Relaxed structures from a DFT study of interstitial Li at the intrinsic stacking fault on (111) in CdTe (F-43m)

They can include metastable forms and reference structures, such as a clean host or a free molecule. Learned potentials proposed many of the starting structures, and made any amorphous part.

A guest at one site (Cd60LiTe60, charge +1), relaxed in r2SCAN:
121
Lattice="13.9106 -8.0313 0 0 16.0625 0 0 0 18.9464" pbc="T T T"
Cd 4.636 -0.012 0.004
Cd 9.274 -0.011 0.004
Cd 2.306 4.023 0.004
Cd 6.955 4.018 0.009
Cd 11.604 4.023 0.004
Cd 4.626 8.041 0.004
Cd 9.285 8.041 0.005
Te 13.909 -8.03 2.831
Te 6.955 -4.012 2.83
Te 11.592 -4.013 2.827
Te 4.636 0.003 2.837
Te 9.274 0.003 2.837
Te 2.318 4.017 2.837
Te 6.955 4.018 2.841
Te 11.592 4.017 2.837
Te 0.001 8.033 2.83
Te 4.637 8.034 2.837
Te 9.273 8.034 2.837
Te 2.318 12.049 2.828
Cd 13.906 -5.353 3.769
Cd 9.274 -5.348 3.769
Cd 6.955 -1.336 3.778
Cd 11.594 -1.339 3.768
Cd 4.635 2.679 3.779
Cd 9.274 2.679 3.779
Cd 2.318 6.695 3.777
Cd 6.955 6.696 3.779
Cd 11.591 6.694 3.778
Cd 0.003 10.71 3.769
Cd 4.636 10.714 3.769
Cd 2.315 14.724 3.769
Te 13.903 -5.351 6.608
Te 9.277 -5.346 6.608
Te 6.955 -1.329 6.621
Te 11.594 -1.343 6.607
Te 4.638 2.68 6.624
Te 9.272 2.68 6.624
Te 2.324 6.691 6.621
Te 6.955 6.693 6.624
Te 11.585 6.691 6.622
Te 0.006 10.711 6.608
Te 4.632 10.716 6.608
Te 2.315 14.72 6.608
Cd 2.31 1.336 7.526
Cd 11.599 1.336 7.525
Cd 6.955 9.381 7.526
Cd 11.589 -6.691 7.554
Cd 4.636 -2.672 7.554
Cd 9.274 -2.672 7.554
Cd 6.955 1.344 7.568
Cd 0.002 5.355 7.553
Cd 4.639 5.355 7.568
Cd 9.27 5.355 7.568
Cd 13.908 5.355 7.554
Cd 2.321 9.371 7.554
Te 4.638 -2.662 10.402
Te 9.272 -2.661 10.402
Te 2.263 1.309 10.381
Te 11.647 1.309 10.381
Te 6.954 1.366 10.435
Te 4.659 5.344 10.436
Te 9.25 5.343 10.436
Te 0.012 5.35 10.402
Te 13.897 5.351 10.403
Te 2.329 9.364 10.402
Te 6.955 9.435 10.381
Te 11.58 9.364 10.403
Cd 4.542 2.625 11.301
Cd 9.367 2.624 11.301
Cd 6.955 6.803 11.302
Cd 9.29 -5.332 11.355
Cd 13.884 -5.348 11.356
Cd 11.601 -1.361 11.355
Cd 6.955 -1.331 11.357
Cd 2.322 6.692 11.357
Cd 11.586 6.691 11.358
Cd 0.025 10.714 11.355
Cd 4.62 10.731 11.356
Cd 2.308 14.701 11.356
Li 6.955 4.018 13.062
Te 6.955 -1.36 14.201
Te 2.333 -1.34 14.199
Te 11.576 -1.339 14.198
Te 0.005 2.694 14.199
Te 4.658 2.69 14.191
Te 9.252 2.691 14.191
Te 13.905 2.693 14.198
Te 2.298 6.706 14.201
Te 6.955 6.67 14.192
Te 11.612 6.706 14.201
Te 4.627 10.698 14.199
Te 9.283 10.698 14.199
Cd 11.607 -6.684 15.167
Cd 9.272 -2.691 15.167
Cd 13.897 -2.665 15.166
Cd 2.274 1.314 15.17
Cd 6.955 1.274 15.201
Cd 11.636 1.314 15.17
Cd 4.579 5.388 15.201
Cd 9.331 5.389 15.201
Cd 2.303 9.378 15.166
Cd 6.955 9.423 15.171
Cd 0.012 13.396 15.167
Cd 4.638 13.372 15.166
Te 11.599 -6.69 17.996
Te 9.271 -2.682 17.996
Te 13.906 -2.67 17.996
Te 2.331 1.348 17.993
Te 6.955 1.339 18.014
Te 11.579 1.348 17.993
Te 4.636 5.357 18.014
Te 9.274 5.357 18.014
Te 2.311 9.373 17.996
Te 6.955 9.357 17.994
Te 0.004 13.393 17.996
Te 4.639 13.381 17.996
Cd 11.592 -4.014 18.943
Cd 0.007 0.007 18.943
Cd 13.903 0.006 18.942
Cd 2.318 12.049 18.943
Cd 6.955 12.04 18.943

A guest at one site (Cd60LiTe60, charge +1), relaxed in r2SCAN:
121
Lattice="13.9106 -8.0313 0 0 16.0625 0 0 0 18.9464" pbc="T T T"
Te 6.95 -4.012 2.82
Te 11.599 -4.016 2.836
Te 0 0.001 2.833
Te 4.633 -0.005 2.835
Te 9.274 0.001 2.821
Te 2.312 4.015 2.835
Te 6.961 4.019 2.82
Te 11.59 4.023 2.836
Te 0 8.026 2.82
Te 4.637 8.032 2.821
Te 9.278 8.026 2.836
Te 2.321 12.054 2.836
Cd 9.27 -5.351 3.735
Cd 4.641 2.68 3.735
Cd 0 10.705 3.735
Cd 2.313 -1.334 3.778
Cd 6.96 -1.338 3.762
Cd 11.59 -1.335 3.762
Cd 0 2.671 3.778
Cd 9.272 2.674 3.762
Cd 2.321 6.697 3.762
Cd 6.951 6.694 3.762
Cd 11.598 6.697 3.778
Cd 4.639 10.705 3.762
Te 9.22 -5.323 6.587
Te 11.594 -1.35 6.606
Te 2.297 -1.325 6.64
Te 6.944 -1.334 6.606
Te 0 2.652 6.64
Te 4.691 2.709 6.586
Te 9.284 2.685 6.606
Te 2.317 6.681 6.606
Te 6.967 6.698 6.606
Te 11.614 6.706 6.64
Te 0 10.647 6.587
Te 4.627 10.716 6.606
Cd 11.499 -6.639 7.507
Cd 2.412 1.393 7.507
Cd 0 13.279 7.507
Cd 4.633 -2.674 7.56
Cd 9.265 -2.652 7.559
Cd 6.981 1.334 7.559
Cd 11.576 1.319 7.559
Cd 0 5.349 7.56
Cd 4.646 5.379 7.559
Cd 9.278 5.357 7.561
Cd 2.336 9.351 7.559
Cd 6.93 9.365 7.559
Li 0.001 0.001 9.282
Te 11.615 -6.705 10.397
Te 4.658 -2.689 10.405
Te 9.291 -2.674 10.403
Te 2.296 1.326 10.397
Te 6.95 1.323 10.403
Te 11.581 1.352 10.403
Te 9.253 5.343 10.405
Te 0 5.379 10.405
Te 4.62 5.357 10.403
Te 2.33 9.384 10.403
Te 6.961 9.354 10.403
Te 0 13.412 10.397
Cd 9.23 -5.329 11.377
Cd 2.378 -1.372 11.412
Cd 6.969 -1.349 11.377
Cd 11.595 -1.321 11.377
Cd 0 2.746 11.412
Cd 4.681 2.703 11.377
Cd 9.257 2.671 11.377
Cd 2.316 6.711 11.377
Cd 6.942 6.682 11.377
Cd 11.533 6.659 11.412
Cd 0 10.658 11.377
Cd 4.654 10.703 11.377
Te 9.28 -5.358 14.203
Te 2.322 -1.34 14.228
Te 6.959 -1.342 14.21
Te 11.593 -1.333 14.21
Te 0 2.681 14.228
Te 4.63 2.674 14.203
Te 9.269 2.676 14.21
Te 2.317 6.698 14.21
Te 6.951 6.689 14.21
Te 11.589 6.691 14.228
Te 0 10.716 14.204
Te 4.642 10.707 14.21
Cd 11.591 -6.691 15.169
Cd 4.649 -2.684 15.163
Cd 9.279 -2.677 15.158
Cd 2.32 1.34 15.168
Cd 6.953 1.334 15.158
Cd 11.59 1.344 15.158
Cd 9.262 5.348 15.163
Cd 0 5.368 15.163
Cd 4.631 5.355 15.158
Cd 2.321 9.375 15.158
Cd 6.958 9.365 15.158
Cd 0 13.384 15.169
Te 11.592 -6.692 18
Te 4.637 -2.677 17.995
Te 9.278 -2.68 17.992
Te 2.319 1.339 18
Te 6.951 1.337 17.992
Te 11.593 1.344 17.992
Te 0 5.355 17.995
Te 4.633 5.352 17.992
Te 9.273 5.354 17.996
Te 2.318 9.375 17.992
Te 6.96 9.368 17.992
Te 0 13.385 18
Cd 6.957 -4.016 18.928
Cd 11.595 -4.014 18.941
Cd 0 0 18.936
Cd 4.636 -0.003 18.941
Cd 9.274 0 18.926
Cd 2.315 4.017 18.941
Cd 6.954 4.015 18.928
Cd 11.589 4.018 18.941
Cd 0 8.033 18.928
Cd 4.637 8.032 18.926
Cd 9.274 8.028 18.941
Cd 2.321 12.049 18.941

A guest at one site (Cd60LiTe60, charge +1), relaxed in r2SCAN:
121
Lattice="13.9106 -8.0313 0 0 16.0625 0 0 0 18.9464" pbc="T T T"
Cd 11.547 -4.017 0.008
Cd 0.012 0.007 0.007
Cd 9.262 0.007 0.006
Cd 13.889 0.042 0.008
Cd 11.639 4.014 0.008
Cd 4.637 8.018 0.007
Cd 9.296 8.073 0.008
Cd 2.295 12.008 0.008
Cd 6.981 12.008 0.008
Li 4.637 2.678 0.929
Te 6.954 -4.009 2.838
Te 11.599 -4.017 2.837
Te 4.638 0.048 2.796
Te 9.28 -0.003 2.835
Te 2.36 3.993 2.796
Te 6.915 3.993 2.796
Te 11.586 4.015 2.838
Te 0.005 8.027 2.837
Te 4.638 8.039 2.835
Te 9.27 8.027 2.838
Te 13.905 8.028 2.836
Te 2.321 12.054 2.838
Cd 9.275 -5.353 3.788
Cd 2.315 -1.328 3.771
Cd 6.96 -1.328 3.771
Cd 11.601 -1.342 3.793
Cd 0.007 2.669 3.771
Cd 9.268 2.669 3.771
Cd 2.33 6.692 3.771
Cd 6.946 6.692 3.771
Cd 11.585 6.689 3.793
Cd 0 10.709 3.788
Cd 4.638 10.718 3.794
Cd 4.637 2.678 3.97
Te 9.275 -5.353 6.619
Te 2.33 -1.339 6.606
Te 6.945 -1.339 6.606
Te 11.589 -1.336 6.625
Te 0.005 2.688 6.606
Te 9.27 2.688 6.605
Te 2.313 6.685 6.605
Te 6.963 6.685 6.605
Te 11.596 6.695 6.625
Te 0.001 10.709 6.62
Te 4.638 10.705 6.625
Te 4.638 2.678 6.731
Cd 11.598 -6.685 7.562
Cd 9.266 -2.675 7.562
Cd 13.906 -2.673 7.581
Cd 2.281 1.317 7.59
Cd 6.995 1.317 7.59
Cd 11.588 1.346 7.562
Cd 4.638 5.4 7.59
Cd 9.28 5.358 7.581
Cd 2.316 9.363 7.562
Cd 6.96 9.363 7.562
Cd 0.009 13.387 7.562
Cd 4.638 13.38 7.581
Te 11.597 -6.686 10.405
Te 4.638 -2.676 10.422
Te 9.267 -2.677 10.405
Te 2.313 1.336 10.426
Te 6.962 1.336 10.426
Te 11.589 1.346 10.405
Te 0.001 5.355 10.421
Te 4.638 5.362 10.426
Te 9.274 5.355 10.421
Te 2.315 9.364 10.405
Te 6.96 9.364 10.405
Te 0.008 13.386 10.405
Cd 9.275 -5.354 11.35
Cd 11.584 -1.333 11.341
Cd 4.638 2.678 11.345
Cd 11.602 6.698 11.342
Cd 0.001 10.709 11.35
Cd 4.638 10.699 11.342
Cd 13.908 -5.353 11.371
Cd 6.957 -1.341 11.37
Cd 9.277 2.678 11.37
Cd 2.317 6.695 11.37
Cd 6.958 6.695 11.371
Cd 2.318 14.722 11.371
Te 9.274 -5.354 14.199
Te 2.316 -1.329 14.219
Te 6.959 -1.329 14.219
Te 11.579 -1.33 14.188
Te 0.007 2.67 14.219
Te 4.637 2.678 14.199
Te 9.268 2.67 14.218
Te 2.328 6.692 14.219
Te 6.947 6.691 14.219
Te 11.606 6.701 14.189
Te 0.001 10.709 14.199
Te 4.638 10.693 14.189
Cd 9.277 -2.682 15.144
Cd 13.9 -2.67 15.095
Cd 11.599 1.34 15.144
Cd 13.909 5.349 15.145
Cd 9.285 5.361 15.095
Cd 2.316 9.375 15.145
Cd 6.96 9.375 15.144
Cd 11.587 9.371 15.144
Cd 4.638 13.374 15.095
Cd 2.332 1.347 15.157
Cd 6.943 1.347 15.156
Cd 4.637 5.34 15.156
Te 13.815 -2.621 17.949
Te 9.371 5.411 17.949
Te 4.638 13.274 17.949
Te 11.617 -6.679 17.988
Te 9.251 -2.662 17.988
Te 2.364 1.365 18.028
Te 6.911 1.365 18.028
Te 11.569 1.352 17.988
Te 4.637 5.303 18.028
Te 2.32 9.343 17.988
Te 6.955 9.343 17.988
Te 0.024 13.4 17.988
Cd 4.637 -0.186 18.875
Cd 2.157 4.11 18.875
Cd 7.117 4.11 18.874

A guest at one site (Cd60LiTe60, charge +1), relaxed in r2SCAN:
121
Lattice="13.9106 -8.0313 0 0 16.0625 0 0 0 18.9464" pbc="T T T"
Li 2.319 1.339 1.884
Te 11.572 -4.003 2.825
Te 0.009 0.005 2.828
Te 4.629 0.007 2.828
Te 9.27 0.015 2.824
Te 13.901 -0.01 2.824
Te 2.317 4.007 2.827
Te 6.977 4.028 2.826
Te 11.606 4.013 2.824
Te 4.647 8.021 2.824
Te 9.279 8.047 2.824
Te 2.319 12.023 2.826
Te 6.941 12.044 2.824
Cd 9.261 -5.345 3.79
Cd 13.849 -5.32 3.83
Cd 7.013 -1.371 3.807
Cd 11.58 -1.331 3.79
Cd 4.696 2.716 3.829
Cd 9.287 2.685 3.791
Cd 6.97 6.701 3.79
Cd 11.535 6.66 3.807
Cd 2.319 6.759 3.806
Cd 0 10.694 3.791
Cd 4.637 10.693 3.791
Cd 2.321 14.654 3.828
Te 9.268 -5.348 6.621
Te 2.319 -1.34 6.641
Te 6.943 -1.331 6.626
Te 11.585 -1.335 6.62
Te -0.001 2.679 6.642
Te 4.639 2.679 6.642
Te 9.28 2.683 6.621
Te 2.319 6.679 6.625
Te 6.962 6.696 6.621
Te 11.605 6.7 6.626
Te 0.002 10.702 6.621
Te 4.636 10.702 6.621
Cd 11.579 -6.685 7.582
Cd 9.268 -2.673 7.573
Cd 13.898 -2.668 7.581
Cd 2.319 1.339 7.586
Cd 6.969 1.347 7.581
Cd 11.593 1.339 7.576
Cd 4.65 5.363 7.582
Cd 9.28 5.359 7.572
Cd 2.319 9.364 7.572
Cd 6.956 9.371 7.576
Cd 0.001 13.371 7.581
Cd 4.637 13.372 7.582
Te 11.592 -6.691 10.419
Te 4.637 -2.677 10.419
Te 9.273 -2.675 10.411
Te 2.319 1.339 10.425
Te 6.956 1.341 10.418
Te 11.593 1.339 10.413
Te -0.001 5.355 10.419
Te 4.639 5.355 10.419
Te 9.276 5.356 10.41
Te 2.319 9.369 10.41
Te 6.956 9.371 10.413
Te 0.001 13.385 10.419
Cd 9.271 -5.351 11.359
Cd 13.909 -5.352 11.364
Cd 2.319 -1.34 11.365
Cd 6.957 -1.338 11.359
Cd 11.589 -1.336 11.358
Cd 4.639 2.679 11.365
Cd 9.277 2.68 11.359
Cd 2.318 6.695 11.359
Cd 6.959 6.695 11.359
Cd 11.591 6.693 11.359
Cd 0.001 10.705 11.358
Cd 4.637 10.705 11.359
Te 9.271 -5.352 14.203
Te 13.902 -5.348 14.215
Te 6.959 -1.34 14.203
Te 11.589 -1.336 14.202
Te 4.646 2.683 14.216
Te 9.277 2.68 14.202
Te 2.319 6.698 14.203
Te 6.959 6.696 14.202
Te 11.589 6.691 14.203
Te 0 10.706 14.202
Te 4.637 10.706 14.202
Te 2.319 14.715 14.216
Cd 4.649 -2.683 15.137
Cd 9.277 -2.678 15.144
Cd 2.318 1.339 15.075
Cd 6.968 1.333 15.137
Cd 11.592 1.339 15.144
Cd 13.9 5.347 15.137
Cd -0.001 5.369 15.138
Cd 4.638 5.368 15.136
Cd 9.271 5.353 15.144
Cd 2.319 9.374 15.144
Cd 6.955 9.371 15.144
Cd 11.581 9.364 15.136
Te 11.574 -6.683 17.982
Te 9.274 -2.676 17.987
Te 13.895 -2.665 17.983
Te 2.319 1.339 18.001
Te 6.974 1.348 17.982
Te 11.593 1.339 17.987
Te 4.654 5.368 17.982
Te 9.274 5.355 17.987
Te 2.318 9.371 17.986
Te 6.956 9.37 17.987
Te -0.001 13.367 17.982
Te 4.639 13.366 17.982
Cd 6.967 -4.021 18.93
Cd 11.586 -4.011 18.933
Cd 4.698 -0.034 18.889
Cd 9.284 -0.005 18.93
Cd 6.962 4.02 18.934
Cd 11.583 4.011 18.929
Cd 2.321 4.084 18.886
Cd 0.001 8.044 18.93
Cd 4.636 8.045 18.93
Cd 9.264 8.025 18.93
Cd 13.85 7.999 18.888
Cd 2.319 12.04 18.933

A guest at one site (Cd60LiTe60, charge +1), relaxed in r2SCAN:
121
Lattice="13.9106 -8.0313 0 0 16.0625 0 0 0 18.9464" pbc="T T T"
Cd 6.963 -4.02 0.006
Cd 9.273 0 0.008
Cd 6.946 4.011 0.006
Cd -0.001 8.041 0.006
Cd 4.636 8.031 0.008
Cd -0.001 0 0.188
Te 6.953 -4.015 2.836
Te 11.587 -4.024 2.821
Te 4.631 0.008 2.821
Te 9.273 0 2.839
Te 2.322 4.008 2.821
Te 6.956 4.017 2.836
Te 11.6 4.016 2.821
Te -0.001 8.03 2.836
Te 4.636 8.031 2.839
Te 9.278 8.039 2.821
Te 2.309 12.047 2.821
Te -0.001 0 2.95
Cd 9.269 -5.352 3.786
Cd 2.356 -1.361 3.806
Cd 6.949 -1.336 3.772
Cd 11.592 -1.345 3.772
Cd -0.001 2.721 3.806
Cd 4.64 2.679 3.786
Cd 9.278 2.681 3.772
Cd 2.317 6.686 3.772
Cd 6.96 6.696 3.772
Cd 11.553 6.671 3.806
Cd -0.001 10.704 3.786
Cd 4.631 10.712 3.772
Te 9.273 -5.354 6.621
Te 2.321 -1.34 6.639
Te 6.946 -1.339 6.611
Te 11.597 -1.346 6.611
Te -0.001 2.681 6.639
Te 4.636 2.677 6.621
Te 9.277 2.685 6.611
Te 2.313 6.685 6.611
Te 6.964 6.692 6.611
Te 11.588 6.691 6.639
Te -0.001 10.708 6.621
Te 4.632 10.717 6.611
Cd 9.269 -2.669 7.548
Cd 6.963 1.338 7.548
Cd 11.587 1.331 7.548
Cd 4.64 5.362 7.548
Cd 2.323 9.363 7.548
Cd 6.946 9.369 7.548
Cd 11.589 -6.691 7.571
Cd 4.639 -2.678 7.584
Cd 2.321 1.34 7.571
Cd -0.001 5.357 7.584
Cd 9.271 5.353 7.584
Cd -0.001 13.382 7.571
Te 11.59 -6.692 10.425
Te 4.627 -2.672 10.433
Te 9.268 -2.665 10.395
Te 2.319 1.34 10.425
Te 6.968 1.337 10.395
Te 11.584 1.328 10.395
Te -0.001 5.344 10.433
Te 4.642 5.366 10.395
Te 9.282 5.359 10.433
Te 2.325 9.359 10.395
Te 6.942 9.369 10.395
Te -0.001 13.384 10.425
Cd 9.257 -5.345 11.305
Cd 4.653 2.687 11.305
Cd -0.001 10.69 11.305
Cd 2.309 -1.333 11.369
Cd 6.954 -1.333 11.353
Cd 11.587 -1.342 11.354
Cd -0.001 2.667 11.369
Cd 9.278 2.675 11.354
Cd 2.322 6.689 11.354
Cd 6.955 6.699 11.354
Cd 11.6 6.698 11.369
Cd 4.631 10.706 11.354
Te 9.175 -5.297 14.163
Te 11.591 -1.367 14.202
Te 2.272 -1.312 14.245
Te 6.93 -1.323 14.202
Te -0.001 2.625 14.245
Te 4.734 2.734 14.163
Te 9.298 2.691 14.202
Te 2.319 6.664 14.202
Te 6.979 6.708 14.202
Te 11.637 6.719 14.245
Te -0.001 10.595 14.163
Te 4.611 10.722 14.202
Cd 11.429 -6.599 15.09
Cd 2.481 1.433 15.09
Cd -0.001 13.198 15.09
Cd 4.625 -2.67 15.166
Cd 9.25 -2.635 15.17
Cd 7.003 1.337 15.17
Cd 11.567 1.298 15.17
Cd -0.001 5.341 15.166
Cd 4.659 5.396 15.17
Cd 9.285 5.361 15.166
Cd 2.343 9.329 15.17
Cd 6.907 9.369 15.17
Li -0.001 0 16.089
Te 11.632 -6.716 17.959
Te 4.643 -2.681 17.996
Te 9.279 -2.681 18
Te 2.277 1.315 17.959
Te 6.948 1.336 18
Te 11.592 1.345 18
Te -0.001 5.362 17.996
Te 4.631 5.35 18
Te 9.266 5.35 17.996
Te 2.317 9.377 18
Te 6.961 9.367 18
Te -0.001 13.433 17.959
Cd 11.603 -4.017 18.933
Cd 4.629 -0.009 18.933
Cd 2.306 4.014 18.933
Cd 11.587 4.027 18.933
Cd 9.28 8.022 18.933
Cd 2.322 12.058 18.933

A guest at one site (Cd60LiTe60, charge +1), relaxed in r2SCAN:
121
Lattice="13.9106 -8.0313 0 0 16.0625 0 0 0 18.9464" pbc="T T T"
Te 11.583 -4.021 2.821
Te 4.625 0.001 2.835
Te 9.267 0.001 2.835
Te 13.896 -0.002 2.82
Te 2.313 4.005 2.835
Te 6.946 4.01 2.833
Te 11.578 4.005 2.835
Te 4.634 8.025 2.835
Te 9.257 8.025 2.835
Te 13.906 8.029 2.82
Te 2.309 12.042 2.821
Te 6.946 12.036 2.82
Cd 6.946 -1.348 3.735
Cd 2.306 6.69 3.735
Cd 11.586 6.689 3.735
Cd 13.897 -5.359 3.762
Cd 11.585 -1.348 3.762
Cd 4.634 2.675 3.777
Cd 9.258 2.675 3.777
Cd 13.905 2.672 3.762
Cd 6.946 6.681 3.777
Cd 4.625 10.707 3.762
Cd 9.267 10.707 3.762
Cd 2.307 14.715 3.762
Te 6.946 -1.405 6.587
Te 2.318 -1.337 6.606
Te 11.574 -1.337 6.606
Te 0.001 2.676 6.606
Te 4.649 2.684 6.64
Te 9.243 2.684 6.639
Te 13.89 2.676 6.606
Te 2.256 6.718 6.587
Te 6.946 6.663 6.639
Te 11.636 6.718 6.586
Te 4.629 10.692 6.606
Te 9.262 10.691 6.606
Cd 6.946 1.227 7.507
Cd 4.535 5.402 7.507
Cd 9.356 5.402 7.507
Cd 11.591 -6.674 7.56
Cd 9.281 -2.702 7.559
Cd 13.877 -2.688 7.56
Cd 2.312 1.335 7.56
Cd 11.579 1.335 7.56
Cd 2.301 9.389 7.559
Cd 6.945 9.36 7.56
Cd 0.015 13.375 7.56
Cd 4.611 13.362 7.56
Li 6.946 4.01 9.289
Te 9.276 -2.669 10.403
Te 13.907 -2.699 10.403
Te 2.288 1.321 10.405
Te 11.604 1.321 10.404
Te 6.946 1.359 10.397
Te 4.649 5.336 10.397
Te 9.242 5.336 10.396
Te 13.895 5.333 10.403
Te 2.326 9.368 10.403
Te 6.946 9.389 10.404
Te 11.565 9.367 10.403
Te 4.616 13.394 10.403
Cd 13.887 -5.371 11.376
Cd 9.261 -5.342 11.376
Cd 6.946 -1.395 11.377
Cd 11.6 -1.35 11.376
Cd 4.568 2.637 11.412
Cd 9.324 2.637 11.412
Cd 2.265 6.713 11.377
Cd 11.626 6.713 11.377
Cd 6.946 6.756 11.412
Cd 0.004 10.692 11.376
Cd 4.63 10.721 11.376
Cd 2.292 14.712 11.376
Te 13.897 -5.363 14.21
Te 6.946 -1.336 14.203
Te 11.588 -1.346 14.21
Te 4.624 2.67 14.228
Te 9.267 2.67 14.227
Te 13.905 2.668 14.21
Te 2.316 6.684 14.203
Te 6.946 6.691 14.227
Te 11.576 6.684 14.203
Te 4.628 10.709 14.21
Te 9.263 10.709 14.21
Te 2.304 14.717 14.21
Cd 9.267 -2.677 15.157
Cd 13.904 -2.687 15.157
Cd 2.297 1.326 15.163
Cd 6.946 1.332 15.168
Cd 11.595 1.326 15.162
Cd 4.626 5.35 15.168
Cd 9.266 5.35 15.168
Cd 13.898 5.344 15.157
Cd 2.315 9.365 15.157
Cd 6.946 9.378 15.162
Cd 11.577 9.364 15.157
Cd 4.625 13.385 15.157
Te 9.264 -2.677 17.992
Te 13.906 -2.684 17.992
Te 2.308 1.333 17.995
Te 6.946 1.333 18
Te 11.583 1.333 17.995
Te 4.627 5.349 18
Te 9.265 5.349 18
Te 13.897 5.347 17.992
Te 2.313 9.362 17.992
Te 6.946 9.365 17.995
Te 11.579 9.362 17.992
Te 4.628 13.385 17.992
Cd 11.583 -4.021 18.925
Cd 4.625 -0.003 18.94
Cd 9.267 -0.003 18.94
Cd 13.903 -0.006 18.928
Cd 2.309 4.007 18.94
Cd 6.946 4.01 18.935
Cd 11.582 4.007 18.94
Cd 4.631 8.028 18.94
Cd 9.261 8.028 18.94
Cd 13.899 8.025 18.928
Cd 2.309 12.042 18.925
Cd 6.946 12.044 18.928

A guest at one site (Cd60LiTe60, charge +1), relaxed in r2SCAN:
121
Lattice="13.9106 -8.0313 0 0 16.0625 0 0 0 18.9464" pbc="T T T"
Cd 0.003 0.002 0.001
Cd 4.615 0.002 0.001
Cd 2.309 3.996 0.001
Te 11.487 -3.966 2.791
Te 9.241 0.008 2.831
Te 13.902 -0.032 2.831
Te 11.605 4.025 2.831
Te 7.041 4.066 2.79
Te 4.626 8 2.831
Te 9.288 8.039 2.831
Te 2.309 11.932 2.791
Te 6.923 12.056 2.831
Te 0.035 0.021 2.871
Te 4.583 0.021 2.871
Te 2.309 3.96 2.871
Cd 13.741 -5.266 3.717
Cd 4.788 2.765 3.716
Cd 2.309 14.534 3.717
Cd 6.934 -1.337 3.796
Cd 11.562 -1.303 3.796
Cd 13.876 2.633 3.796
Cd 9.31 2.67 3.796
Cd 2.309 6.675 3.796
Cd 6.967 6.729 3.796
Cd 11.595 6.695 3.796
Cd 4.652 10.665 3.796
Cd 9.218 10.701 3.796
Li 2.309 1.334 4.734
Te 2.309 -1.295 6.586
Te 6.951 -1.347 6.625
Te 11.587 -1.348 6.627
Te 0.033 2.648 6.586
Te 4.585 2.648 6.586
Te 9.258 2.671 6.627
Te 13.903 2.678 6.627
Te 2.309 6.694 6.625
Te 6.941 6.683 6.627
Te 11.577 6.685 6.625
Te 4.626 10.709 6.627
Te 9.27 10.702 6.627
Cd 4.63 -2.673 7.564
Cd 9.271 -2.686 7.587
Cd 6.939 1.327 7.564
Cd 11.583 1.334 7.585
Cd -0.001 5.347 7.564
Cd 4.618 5.347 7.564
Cd 9.257 5.345 7.587
Cd 13.899 5.358 7.564
Cd 2.309 9.373 7.587
Cd 6.946 9.365 7.585
Cd 11.589 9.358 7.564
Cd 2.309 1.334 7.771
Te 9.262 -2.681 10.423
Te 13.899 -2.685 10.403
Te 6.943 1.337 10.403
Te 11.582 1.334 10.422
Te 4.629 5.346 10.403
Te 13.905 5.35 10.403
Te 9.266 5.35 10.423
Te 2.309 9.363 10.423
Te 6.946 9.365 10.422
Te 11.585 9.368 10.403
Te 4.623 13.381 10.403
Te 2.309 1.334 10.535
Cd 13.863 -5.337 11.399
Cd 6.94 -1.34 11.36
Cd 11.584 -1.343 11.368
Cd 4.665 2.694 11.398
Cd 9.263 2.671 11.368
Cd 13.9 2.673 11.368
Cd 2.309 6.681 11.36
Cd 6.944 6.688 11.368
Cd 11.589 6.691 11.36
Cd 4.628 10.704 11.368
Cd 9.265 10.702 11.368
Cd 2.309 14.676 11.399
Te 13.894 -5.355 14.233
Te 6.943 -1.342 14.202
Te 11.589 -1.345 14.211
Te 4.634 2.676 14.233
Te 9.26 2.668 14.211
Te 13.9 2.679 14.211
Te 2.309 6.685 14.202
Te 6.94 6.686 14.211
Te 11.586 6.69 14.202
Te 4.629 10.71 14.211
Te 9.269 10.699 14.211
Te 2.309 14.711 14.233
Cd 9.263 -2.681 15.135
Cd 2.309 1.334 15.143
Cd 11.583 1.334 15.146
Cd 9.266 5.35 15.135
Cd 2.309 9.363 15.135
Cd 6.946 9.365 15.146
Cd 13.907 -2.675 15.165
Cd 6.949 1.325 15.165
Cd 4.622 5.357 15.165
Cd 13.892 5.351 15.165
Cd 11.579 9.357 15.165
Cd 4.637 13.382 15.165
Te 4.633 -2.673 18.008
Te 9.253 -2.675 17.978
Te 2.309 1.334 17.992
Te 6.94 1.324 18.008
Te 11.583 1.334 17.991
Te 0.001 5.349 18.008
Te 4.617 5.349 18.009
Te 9.276 5.356 17.978
Te 13.896 5.359 18.008
Te 2.309 9.352 17.978
Te 6.946 9.365 17.991
Te 11.588 9.356 18.008
Cd 11.574 -4.015 18.883
Cd 9.271 -0.005 18.935
Cd 13.898 0.001 18.934
Cd 6.955 4.016 18.883
Cd 11.579 4.006 18.934
Cd 4.63 8.032 18.935
Cd 9.258 8.026 18.934
Cd 2.309 12.032 18.883
Cd 6.95 12.037 18.934
